Relaxed structures from a DFT study of Ta substituting for Al at the (101)[010] symmetric tilt grain boundary in θ-CuAl2

They can include metastable forms and reference structures, such as a clean host or a free molecule. Learned potentials proposed many of the starting structures, and made any amorphous part.

A periodic cell (Al63Cu32Ta), relaxed in r2SCAN:
96
Lattice="12.0028 0 0 0 12.0028 0 0 0 9.5995" pbc="T T T"
Al 2.035 0.972 -0.001
Al 5.085 2.024 0.003
Ta 0.781 3.786 0.009
Al 6.959 3.957 -0.001
Al 11.028 8.086 0.001
Cu 3.057 2.969 1.208
Cu 8.982 2.999 1.209
Cu 5.992 5.991 1.198
Cu 11.971 6.059 1.209
Cu 2.992 8.992 1.195
Cu 8.983 9.012 1.2
Cu 0 11.979 1.207
Cu 6.014 11.984 1.197
Al 2.008 5.009 2.348
Al 9.928 0.922 2.42
Al 3.987 0.954 2.403
Al 6.964 2.038 2.414
Al 0.983 2.087 2.392
Al 5.068 3.951 2.408
Al 11.09 3.986 2.395
Al 8.051 5.049 2.392
Al 3.922 6.922 2.402
Al 9.958 6.986 2.407
Al 6.949 8.041 2.402
Al 0.952 8.069 2.41
Al 5.041 9.954 2.398
Al 11.04 9.964 2.417
Al 8.04 11.04 2.401
Al 2.049 11.05 2.393
Cu 0.014 0.046 3.591
Cu 3.041 3.003 3.607
Cu 9.049 3.017 3.593
Cu 0.003 6.04 3.608
Cu 6.008 6.001 3.6
Cu 3.004 9.007 3.598
Cu 8.995 9.002 3.601
Cu 6.003 11.997 3.598
Al 2.067 0.978 4.796
Al 8.053 0.971 4.794
Al 5.091 2.05 4.797
Al 11.097 2.095 4.795
Al 1.022 4.022 4.805
Al 6.997 3.968 4.798
Al 3.959 5.055 4.798
Al 9.984 5.069 4.8
Al 8.056 6.95 4.805
Al 2.052 6.961 4.798
Al 5.035 8.032 4.799
Al 11.056 8.089 4.8
Al 0.969 9.998 4.795
Al 6.95 9.951 4.796
Al 3.947 11.057 4.796
Al 9.97 11.056 4.795
Cu 0.016 0.046 6
Cu 3.041 3.002 5.994
Cu 9.049 3.018 6.001
Cu 0.004 6.04 5.995
Cu 6.006 6.002 5.997
Cu 3.002 9.006 5.996
Cu 8.997 9.005 5.997
Cu 6.005 11.994 5.995
Al 3.983 0.948 7.192
Al 9.928 0.925 7.17
Al 6.966 2.037 7.176
Al 0.982 2.087 7.207
Al 5.067 3.952 7.191
Al 11.089 3.987 7.209
Al 8.048 5.05 7.205
Al 3.924 6.924 7.192
Al 9.955 6.987 7.194
Al 6.951 8.038 7.199
Al 0.954 8.068 7.193
Al 5.042 9.952 7.196
Al 11.042 9.965 7.178
Al 2.048 11.048 7.199
Al 8.041 11.042 7.193
Al 2.005 5.006 7.259
Cu 3.059 2.965 8.391
Cu 8.982 2.999 8.383
Cu 5.99 5.99 8.402
Cu 11.968 6.062 8.392
Cu 2.994 8.991 8.4
Cu 8.986 9.014 8.397
Cu 0 11.98 8.382
Cu 6.013 11.987 8.396
Al 8.044 0.957 9.598
Al 10.906 1.898 9.597
Al 3.914 5.014 9.598
Al 9.973 5.041 9.596
Al 2.014 6.913 9.598
Al 8.046 6.955 9.595
Al 5.038 8.034 9.596
Al 6.946 9.947 9.596
Al 0.958 9.959 9.595
Al 9.959 11.043 9.597
Al 3.953 11.053 9.595

A periodic cell (Al111Cu56Ta), relaxed in r2SCAN with the first 28 atoms held:
168
Lattice="9.0021 -3.8423 0 6.0014 7.6847 0 0 0 26.5595" pbc="T T T"
Cu 6.043 -1.487 0
Al 4.078 0.1 0
Al 10.079 0.101 0
Al 1.006 0.968 0
Al 7.007 0.969 0
Cu 3.042 2.355 0
Cu 9.043 2.356 0
Al 7.079 3.943 0
Al 13.08 3.943 0
Al 4.006 4.811 0
Al 10.007 4.811 0
Cu 6.042 6.198 0
Al 8.067 -1.391 1.569
Al 5.066 2.451 1.569
Al 11.068 2.452 1.569
Al 8.067 6.294 1.569
Cu 8.968 -3.787 1.955
Cu 5.968 0.055 1.955
Cu 11.969 0.055 1.955
Cu 8.968 3.897 1.955
Cu 8.968 -3.787 24.604
Cu 5.968 0.055 24.604
Cu 11.969 0.055 24.604
Cu 8.968 3.897 24.604
Al 8.067 -1.391 24.991
Al 5.066 2.451 24.991
Al 11.068 2.452 24.991
Al 8.067 6.294 24.991
Al 2.109 1.586 2.361
Al 8.1 1.594 2.366
Al 5.11 5.423 2.364
Al 11.099 5.433 2.364
Al 3.977 0.081 3.519
Al 9.976 0.078 3.48
Al 6.969 3.921 3.522
Al 12.971 3.929 3.488
Cu 9.009 -2.254 3.793
Cu 6.002 1.594 3.819
Cu 12.017 1.581 3.808
Cu 8.998 5.439 3.814
Al 6.965 -0.755 4.181
Al 3.965 3.078 4.186
Al 9.976 3.096 4.154
Al 6.96 6.933 4.18
Al 8.078 1.601 5.341
Al 2.05 1.6 5.378
Al 5.058 5.412 5.387
Al 11.045 5.441 5.371
Cu 9.024 -0.759 5.668
Cu 2.99 -0.737 5.706
Cu 6.023 3.06 5.738
Cu 12.031 3.079 5.673
Al 8.049 -3.092 6.008
Al 11.079 0.736 6.009
Al 5.072 0.715 6.055
Al 8.05 4.598 6.05
Al 9.986 3.104 7.191
Al 7 -0.764 7.252
Al 3.97 3.085 7.264
Al 6.961 6.937 7.254
Cu 9.082 0.789 7.506
Cu 12.01 4.575 7.545
Cu 3.017 0.754 7.613
Cu 6.009 4.572 7.614
Al 3.941 -1.611 7.898
Al 9.949 -1.574 7.93
Al 7.03 2.189 7.942
Al 12.932 2.233 7.923
Al 8.033 -3.05 9.113
Al 5.138 0.706 9.124
Al 8.033 4.613 9.139
Al 11.029 0.711 9.151
Cu 9.055 2.307 9.435
Cu 5.927 -1.658 9.467
Cu 3.085 2.216 9.499
Cu 5.977 6.114 9.472
Ta 8.116 -0.174 9.769
Al 2.057 -0.117 9.808
Al 5.096 3.736 9.837
Al 11.032 3.749 9.769
Al 6.977 2.167 10.929
Al 12.909 2.232 10.925
Al 9.985 -1.652 10.981
Al 3.888 -1.624 10.97
Cu 5.969 -0.091 11.361
Cu 3.081 3.764 11.363
Cu 9.033 3.779 11.36
Cu 6.059 7.594 11.358
Al 6.991 -2.408 11.678
Al 9.879 1.353 11.675
Al 6.915 5.21 11.747
Al 3.93 1.364 11.76
Al 7.95 -0.098 13.03
Cu 8.97 -2.36 13.331
Al 5.013 -1.019 13.322
Al 11.015 -0.979 13.324
Al 1.911 -0.114 13.297
Cu 5.948 1.46 13.343
Cu 11.924 1.482 13.275
Al 7.944 2.899 13.308
Al 13.915 2.943 13.292
Al 4.92 3.733 13.332
Al 10.904 3.738 13.305
Cu 8.946 5.32 13.325
Al 9.884 1.35 14.843
Al 6.944 -2.433 14.862
Al 3.915 1.37 14.885
Al 6.906 5.215 14.862
Cu 6.025 -0.063 15.271
Cu 3.029 3.797 15.266
Cu 9.024 3.766 15.263
Cu 6.027 7.612 15.26
Al 3.893 -1.61 15.675
Al 9.902 -1.599 15.685
Al 6.889 2.241 15.689
Al 12.9 2.251 15.671
Al 2.039 -0.09 16.811
Al 8.032 -0.099 16.816
Al 11.033 3.747 16.802
Al 5.028 3.753 16.809
Cu 5.999 -1.602 17.112
Cu 3.001 2.245 17.118
Cu 9.001 2.234 17.11
Cu 6.005 6.088 17.113
Al 8.037 -3.1 17.482
Al 5.033 0.746 17.488
Al 11.041 0.752 17.478
Al 8.037 4.583 17.473
Al 3.949 -1.602 18.668
Al 9.956 -1.6 18.664
Al 6.96 2.245 18.665
Al 12.958 2.245 18.672
Cu 2.993 0.746 19.005
Cu 8.997 0.744 18.998
Cu 5.997 4.593 18.995
Cu 11.994 4.589 18.996
Al 6.95 -0.755 19.343
Al 3.952 3.088 19.341
Al 9.95 3.09 19.336
Al 6.949 6.933 19.343
Al 8.033 -3.098 20.531
Al 5.036 0.743 20.528
Al 11.041 0.745 20.526
Al 8.039 4.586 20.527
Cu 2.989 -0.759 20.875
Cu 8.997 -0.757 20.873
Cu 5.996 3.086 20.869
Cu 11.991 3.088 20.875
Al 2.038 1.59 21.204
Al 8.038 1.589 21.199
Al 5.034 5.43 21.198
Al 11.035 5.432 21.202
Al 6.952 -0.758 22.387
Al 3.955 3.084 22.39
Al 9.954 3.084 22.392
Al 6.949 6.926 22.388
Cu 5.994 1.587 22.75
Cu 8.993 -2.253 22.752
Cu 11.995 1.587 22.751
Cu 8.991 5.432 22.755
Al 3.96 0.083 23.063
Al 9.961 0.08 23.067
Al 6.958 3.923 23.064
Al 12.96 3.921 23.068
Al 2.095 1.589 24.198
Al 8.095 1.589 24.197
Al 5.096 5.43 24.196
Al 11.096 5.432 24.195

A periodic cell (Al111Cu56Ta), relaxed in r2SCAN with the first 28 atoms held:
168
Lattice="9.0021 -3.8423 0 6.0014 7.6847 0 0 0 26.5595" pbc="T T T"
Cu 6.043 -1.487 0
Al 4.078 0.1 0
Al 10.079 0.101 0
Al 1.006 0.968 0
Al 7.007 0.969 0
Cu 3.042 2.355 0
Cu 9.043 2.356 0
Al 7.079 3.943 0
Al 13.08 3.943 0
Al 4.006 4.811 0
Al 10.007 4.811 0
Cu 6.042 6.198 0
Al 8.067 -1.391 1.569
Al 5.066 2.451 1.569
Al 11.068 2.452 1.569
Al 8.067 6.294 1.569
Cu 8.968 -3.787 1.955
Cu 5.968 0.055 1.955
Cu 11.969 0.055 1.955
Cu 8.968 3.897 1.955
Cu 8.968 -3.787 24.604
Cu 5.968 0.055 24.604
Cu 11.969 0.055 24.604
Cu 8.968 3.897 24.604
Al 8.067 -1.391 24.991
Al 5.066 2.451 24.991
Al 11.068 2.452 24.991
Al 8.067 6.294 24.991
Al 2.096 1.59 2.372
Al 8.104 1.587 2.371
Al 5.101 5.429 2.37
Al 11.105 5.426 2.373
Al 3.964 0.082 3.513
Al 9.967 0.08 3.52
Al 6.967 3.922 3.507
Al 12.972 3.917 3.516
Cu 9 -2.256 3.824
Cu 6.002 1.585 3.816
Cu 12.003 1.588 3.817
Cu 9.004 5.431 3.818
Al 6.958 -0.76 4.18
Al 3.958 3.082 4.176
Al 9.96 3.081 4.179
Al 6.957 6.923 4.181
Al 2.049 1.593 5.38
Al 8.05 1.584 5.376
Al 5.049 5.427 5.367
Al 11.053 5.429 5.373
Cu 3 -0.759 5.714
Cu 9 -0.767 5.722
Cu 6.001 3.08 5.702
Cu 11.999 3.072 5.717
Al 8.051 4.577 6.042
Al 8.052 -3.112 6.052
Al 5.05 0.744 6.056
Al 11.049 0.73 6.05
Al 3.951 3.083 7.25
Al 9.959 3.079 7.25
Al 6.962 6.919 7.246
Al 6.954 -0.757 7.253
Cu 3.005 0.748 7.596
Cu 9.002 0.729 7.599
Cu 6 4.569 7.583
Cu 12.015 4.584 7.584
Al 3.975 -1.598 7.913
Al 9.96 -1.611 7.935
Al 6.963 2.232 7.916
Al 12.96 2.226 7.929
Al 8.045 -3.128 9.132
Al 5.041 0.749 9.141
Al 11.04 0.741 9.145
Al 8.081 4.572 9.086
Cu 6.016 -1.603 9.471
Cu 2.989 2.239 9.492
Cu 9.015 2.232 9.463
Cu 6.033 6.04 9.464
Al 2.051 -0.11 9.783
Al 8.046 -0.101 9.842
Al 5.062 3.709 9.793
Al 11.063 3.744 9.782
Al 3.928 -1.593 10.941
Al 12.925 2.251 10.927
Al 9.895 -1.623 10.971
Al 6.961 2.205 10.963
Cu 6.02 -0.063 11.33
Cu 3.067 3.782 11.327
Cu 9.079 3.775 11.304
Cu 6.069 7.556 11.31
Al 7.054 -2.403 11.723
Al 9.92 1.353 11.734
Al 7.009 5.162 11.691
Al 3.896 1.381 11.754
Cu 9.059 -2.516 13.283
Al 5.152 -1.086 13.287
Al 10.897 -0.811 13.285
Al 1.997 -0.194 13.293
Ta 8.055 -0.116 13.339
Cu 5.923 1.493 13.288
Cu 12.032 1.493 13.283
Al 8.117 2.781 13.284
Al 4.905 3.705 13.297
Al 11.002 3.709 13.279
Cu 9.037 5.266 13.287
Al 5.147 6.568 13.281
Al 3.887 1.378 14.818
Al 9.942 1.372 14.837
Al 7.045 -2.421 14.863
Al 7.002 5.154 14.876
Cu 3.068 3.784 15.245
Cu 5.999 -0.06 15.253
Cu 9.077 3.78 15.267
Cu 6.065 7.55 15.258
Al 3.921 -1.588 15.631
Al 9.891 -1.629 15.59
Al 6.963 2.207 15.602
Al 12.926 2.256 15.639
Al 8.039 -0.106 16.707
Al 2.047 -0.109 16.782
Al 5.064 3.708 16.769
Al 11.062 3.749 16.785
Cu 6.01 -1.604 17.102
Cu 2.982 2.241 17.076
Cu 9.018 2.234 17.104
Cu 6.03 6.038 17.103
Al 8.036 -3.132 17.437
Al 5.033 0.745 17.441
Al 11.044 0.745 17.429
Al 8.074 4.571 17.481
Al 9.955 -1.615 18.631
Al 12.965 2.231 18.639
Al 3.972 -1.602 18.656
Al 6.966 2.232 18.651
Cu 3 0.745 18.968
Cu 9 0.726 18.958
Cu 5.997 4.567 18.981
Cu 12.009 4.583 18.984
Al 6.954 -0.758 19.309
Al 3.954 3.078 19.314
Al 9.958 3.082 19.319
Al 6.963 6.916 19.318
Al 8.045 -3.107 20.508
Al 5.045 0.74 20.506
Al 11.045 0.732 20.513
Al 8.048 4.577 20.521
Cu 8.999 -0.766 20.84
Cu 12 3.073 20.85
Cu 2.998 -0.757 20.853
Cu 6 3.08 20.863
Al 2.044 1.588 21.183
Al 8.046 1.581 21.183
Al 5.048 5.429 21.195
Al 11.045 5.427 21.189
Al 6.958 -0.761 22.378
Al 3.96 3.083 22.386
Al 9.96 3.081 22.382
Al 6.961 6.924 22.382
Cu 8.997 -2.256 22.737
Cu 5.999 1.584 22.743
Cu 12.002 1.586 22.744
Cu 9.003 5.43 22.744
Al 9.963 0.08 23.046
Al 3.959 0.082 23.053
Al 6.967 3.92 23.058
Al 12.968 3.917 23.051
Al 2.095 1.586 24.191
Al 8.102 1.584 24.19
Al 5.101 5.426 24.192
Al 11.104 5.426 24.192

A periodic cell (Al111Cu56Ta), relaxed in r2SCAN with the first 28 atoms held:
168
Lattice="9.0021 -3.8423 0 6.0014 7.6847 0 0 0 26.5595" pbc="T T T"
Cu 6.043 -1.487 0
Al 4.078 0.1 0
Al 10.079 0.101 0
Al 1.006 0.968 0
Al 7.007 0.969 0
Cu 3.042 2.355 0
Cu 9.043 2.356 0
Al 7.079 3.943 0
Al 13.08 3.943 0
Al 4.006 4.811 0
Al 10.007 4.811 0
Cu 6.042 6.198 0
Al 8.067 -1.391 1.569
Al 5.066 2.451 1.569
Al 11.068 2.452 1.569
Al 8.067 6.294 1.569
Cu 8.968 -3.787 1.955
Cu 5.968 0.055 1.955
Cu 11.969 0.055 1.955
Cu 8.968 3.897 1.955
Cu 8.968 -3.787 24.604
Cu 5.968 0.055 24.604
Cu 11.969 0.055 24.604
Cu 8.968 3.897 24.604
Al 8.067 -1.391 24.991
Al 5.066 2.451 24.991
Al 11.068 2.452 24.991
Al 8.067 6.294 24.991
Al 2.102 1.589 2.364
Al 8.104 1.587 2.361
Al 5.101 5.431 2.361
Al 11.105 5.432 2.362
Al 3.967 0.082 3.491
Al 9.97 0.086 3.504
Al 6.968 3.924 3.492
Al 12.971 3.927 3.504
Cu 9.005 -2.249 3.808
Cu 6.007 1.589 3.804
Cu 12.004 1.592 3.807
Cu 9.003 5.429 3.8
Al 6.964 -0.755 4.17
Al 3.96 3.081 4.168
Al 9.963 3.086 4.166
Al 6.958 6.925 4.17
Al 2.05 1.588 5.35
Al 5.051 5.432 5.349
Al 11.054 5.436 5.348
Al 8.055 1.593 5.355
Cu 3.008 -0.766 5.679
Cu 9.011 -0.755 5.699
Cu 6.012 3.081 5.68
Cu 12.003 3.092 5.691
Al 8.049 -3.094 6.03
Al 5.058 0.738 6.022
Al 11.054 0.753 6.039
Al 8.061 4.579 6.028
Al 6.96 -0.75 7.223
Al 3.972 3.08 7.194
Al 9.965 3.088 7.239
Al 6.968 6.931 7.199
Cu 3.012 0.749 7.538
Cu 6.02 4.578 7.549
Cu 9.008 0.76 7.564
Cu 12.007 4.598 7.564
Al 3.953 -1.598 7.892
Al 9.972 -1.593 7.909
Al 6.96 2.228 7.908
Al 12.992 2.258 7.869
Al 8.045 -3.082 9.1
Al 5.031 0.752 9.105
Al 11.092 0.78 9.06
Al 8.057 4.566 9.092
Cu 5.975 -1.587 9.442
Cu 3.014 2.255 9.424
Cu 6.03 6.086 9.416
Cu 9.028 2.214 9.49
Al 2.037 -0.093 9.712
Al 8.005 -0.097 9.733
Al 5.067 3.746 9.718
Al 11.028 3.767 9.766
Al 3.88 -1.587 10.917
Al 9.889 -1.625 10.852
Al 6.903 2.226 10.915
Al 12.934 2.263 10.85
Cu 6.022 -0.075 11.326
Cu 3.114 3.831 11.252
Cu 9.027 3.767 11.333
Cu 6.013 7.59 11.292
Al 6.845 -2.538 11.663
Al 9.948 1.316 11.723
Al 3.883 1.394 11.703
Al 6.915 5.211 11.675
Cu 8.792 -2.505 13.281
Al 5.047 -1.054 13.284
Ta 10.921 -0.988 13.283
Al 7.993 -0.189 13.296
Al 1.881 -0.058 13.284
Cu 5.996 1.424 13.284
Cu 11.974 1.519 13.282
Al 14.026 2.781 13.28
Al 7.926 2.938 13.283
Al 4.876 3.689 13.285
Al 10.856 3.73 13.291
Cu 8.916 5.368 13.287
Al 9.951 1.315 14.848
Al 6.847 -2.541 14.908
Al 3.874 1.385 14.858
Al 6.913 5.207 14.895
Cu 6.021 -0.072 15.244
Cu 9.024 3.767 15.237
Cu 3.114 3.834 15.31
Cu 6.007 7.592 15.275
Al 3.878 -1.582 15.648
Al 9.882 -1.621 15.707
Al 6.907 2.229 15.652
Al 12.929 2.268 15.709
Al 2.035 -0.092 16.845
Al 8.008 -0.097 16.833
Al 5.066 3.75 16.841
Al 11.027 3.772 16.801
Cu 5.973 -1.585 17.125
Cu 9.028 2.218 17.081
Cu 3.013 2.258 17.135
Cu 6.028 6.089 17.148
Al 8.043 -3.078 17.468
Al 5.027 0.756 17.459
Al 11.088 0.78 17.502
Al 8.051 4.568 17.476
Al 3.951 -1.595 18.674
Al 9.971 -1.587 18.654
Al 6.963 2.233 18.659
Al 12.989 2.264 18.694
Cu 3.009 0.751 19.019
Cu 9.008 0.763 19.003
Cu 6.014 4.581 19.013
Cu 12.005 4.601 19.003
Al 6.967 -0.749 19.342
Al 9.965 3.092 19.33
Al 3.97 3.084 19.365
Al 6.965 6.937 19.362
Al 8.046 -3.092 20.533
Al 5.056 0.737 20.534
Al 11.053 0.755 20.526
Al 8.054 4.584 20.534
Cu 3.006 -0.761 20.884
Cu 9.012 -0.752 20.866
Cu 6.009 3.083 20.883
Cu 12.001 3.095 20.874
Al 2.045 1.59 21.205
Al 8.05 1.591 21.207
Al 5.045 5.431 21.213
Al 11.052 5.44 21.217
Al 6.966 -0.753 22.392
Al 3.96 3.084 22.394
Al 9.964 3.087 22.397
Al 6.958 6.927 22.387
Cu 9.005 -2.248 22.753
Cu 6.003 1.588 22.756
Cu 12.001 1.592 22.754
Cu 9.001 5.431 22.762
Al 3.967 0.079 23.073
Al 9.967 0.085 23.064
Al 6.964 3.924 23.071
Al 12.971 3.927 23.061
Al 2.1 1.589 24.2
Al 8.104 1.585 24.199
Al 5.096 5.431 24.2
Al 11.107 5.427 24.2

A periodic cell (Al111Cu56Ta), relaxed in r2SCAN with the first 28 atoms held:
168
Lattice="9.0021 -3.8423 0 6.0014 7.6847 0 0 0 26.5595" pbc="T T T"
Cu 6.043 -1.487 0
Al 4.078 0.1 0
Al 10.079 0.101 0
Al 1.006 0.968 0
Al 7.007 0.969 0
Cu 3.042 2.355 0
Cu 9.043 2.356 0
Al 7.079 3.943 0
Al 13.08 3.943 0
Al 4.006 4.811 0
Al 10.007 4.811 0
Cu 6.042 6.198 0
Al 8.067 -1.391 1.569
Al 5.066 2.451 1.569
Al 11.068 2.452 1.569
Al 8.067 6.294 1.569
Cu 8.968 -3.787 1.955
Cu 5.968 0.055 1.955
Cu 11.969 0.055 1.955
Cu 8.968 3.897 1.955
Cu 8.968 -3.787 24.604
Cu 5.968 0.055 24.604
Cu 11.969 0.055 24.604
Cu 8.968 3.897 24.604
Al 8.067 -1.391 24.991
Al 5.066 2.451 24.991
Al 11.068 2.452 24.991
Al 8.067 6.294 24.991
Al 2.099 1.591 2.361
Al 8.104 1.588 2.366
Al 5.104 5.43 2.371
Al 11.105 5.433 2.369
Al 3.968 0.088 3.501
Al 9.974 0.086 3.502
Al 6.972 3.927 3.508
Al 12.973 3.925 3.512
Cu 9.007 -2.252 3.81
Cu 6.004 1.594 3.812
Cu 12.009 1.594 3.816
Cu 9.008 5.437 3.816
Al 6.962 -0.756 4.172
Al 3.968 3.094 4.175
Al 9.969 3.091 4.174
Al 6.965 6.934 4.175
Al 2.063 1.599 5.364
Al 8.053 1.591 5.35
Al 5.049 5.444 5.377
Al 11.058 5.431 5.371
Cu 9.015 -0.758 5.692
Cu 3.015 -0.749 5.7
Cu 6.01 3.092 5.705
Cu 12.009 3.085 5.712
Al 8.054 -3.095 6.042
Al 5.072 0.744 6.043
Al 11.068 0.738 6.043
Al 8.049 4.599 6.042
Al 6.971 -0.755 7.229
Al 3.972 3.092 7.248
Al 9.96 3.104 7.229
Al 6.971 6.94 7.243
Cu 9.034 0.763 7.546
Cu 3.03 0.749 7.573
Cu 5.99 4.612 7.58
Cu 12.019 4.583 7.594
Al 3.993 -1.589 7.912
Al 10.005 -1.586 7.898
Al 6.975 2.261 7.893
Al 12.904 2.208 7.951
Al 8.072 -3.09 9.098
Al 5.092 0.726 9.128
Al 8.044 4.626 9.076
Al 10.964 0.745 9.269
Cu 8.988 2.287 9.428
Cu 6.041 -1.607 9.496
Cu 3.055 2.223 9.464
Cu 5.98 6.1 9.468
Al 8.08 -0.093 9.7
Al 2.054 -0.092 9.767
Al 11.025 3.735 9.804
Al 5.052 3.755 9.788
Al 3.925 -1.587 10.916
Al 9.94 -1.598 10.884
Al 6.945 2.255 10.908
Al 12.857 2.205 10.953
Cu 3.075 3.725 11.35
Cu 9 3.809 11.294
Cu 6.05 7.621 11.331
Cu 6.177 -0.079 11.376
Al 6.866 -2.587 11.744
Al 4.004 1.383 11.72
Al 6.96 5.243 11.704
Ta 9.505 1.054 11.86
Al 10.843 3.6 13.08
Cu 8.938 -2.438 13.293
Al 5.001 -0.974 13.29
Al 10.956 -0.97 13.295
Al 1.937 -0.105 13.332
Cu 11.955 1.415 13.285
Cu 5.993 1.454 13.321
Al 14.043 2.764 13.287
Al 7.982 2.933 13.299
Al 4.952 3.704 13.299
Cu 8.985 5.331 13.295
Al 7.892 -0.236 13.633
Al 9.932 1.376 14.792
Al 6.872 -2.579 14.856
Al 3.92 1.346 14.888
Al 6.955 5.213 14.877
Cu 6.005 -0.09 15.282
Cu 3.05 3.726 15.264
Cu 9.04 3.799 15.267
Cu 6.01 7.568 15.265
Al 9.925 -1.667 15.659
Al 3.908 -1.6 15.666
Al 6.899 2.243 15.659
Al 12.894 2.203 15.651
Al 2.033 -0.117 16.796
Al 8.05 -0.133 16.764
Al 5.041 3.719 16.806
Al 11.033 3.727 16.8
Cu 6.009 -1.634 17.112
Cu 3.005 2.213 17.128
Cu 9.007 2.208 17.062
Cu 5.996 6.056 17.122
Al 11.037 0.717 17.44
Al 8.037 -3.122 17.461
Al 5.044 0.719 17.488
Al 8.043 4.57 17.477
Al 3.958 -1.628 18.666
Al 9.963 -1.621 18.655
Al 6.968 2.228 18.651
Al 12.943 2.217 18.651
Cu 3 0.72 19
Cu 8.998 0.722 18.964
Cu 5.992 4.569 18.996
Cu 12.002 4.567 18.995
Al 6.953 -0.77 19.327
Al 3.955 3.062 19.345
Al 9.951 3.062 19.315
Al 6.958 6.911 19.334
Al 8.041 -3.112 20.524
Al 5.046 0.727 20.526
Al 11.038 0.731 20.517
Al 8.048 4.563 20.517
Cu 2.997 -0.774 20.869
Cu 9.001 -0.768 20.855
Cu 6.001 3.071 20.867
Cu 11.996 3.069 20.863
Al 2.044 1.579 21.199
Al 8.047 1.577 21.183
Al 5.044 5.422 21.198
Al 11.048 5.419 21.2
Al 6.957 -0.763 22.383
Al 3.961 3.075 22.392
Al 9.956 3.074 22.386
Al 6.953 6.92 22.388
Cu 8.996 -2.257 22.746
Cu 6.002 1.581 22.749
Cu 12.001 1.58 22.745
Cu 8.998 5.424 22.749
Al 3.963 0.077 23.059
Al 9.963 0.079 23.054
Al 6.961 3.916 23.064
Al 12.962 3.916 23.063
Al 2.097 1.586 24.196
Al 8.101 1.584 24.194
Al 5.099 5.426 24.196
Al 11.104 5.425 24.197
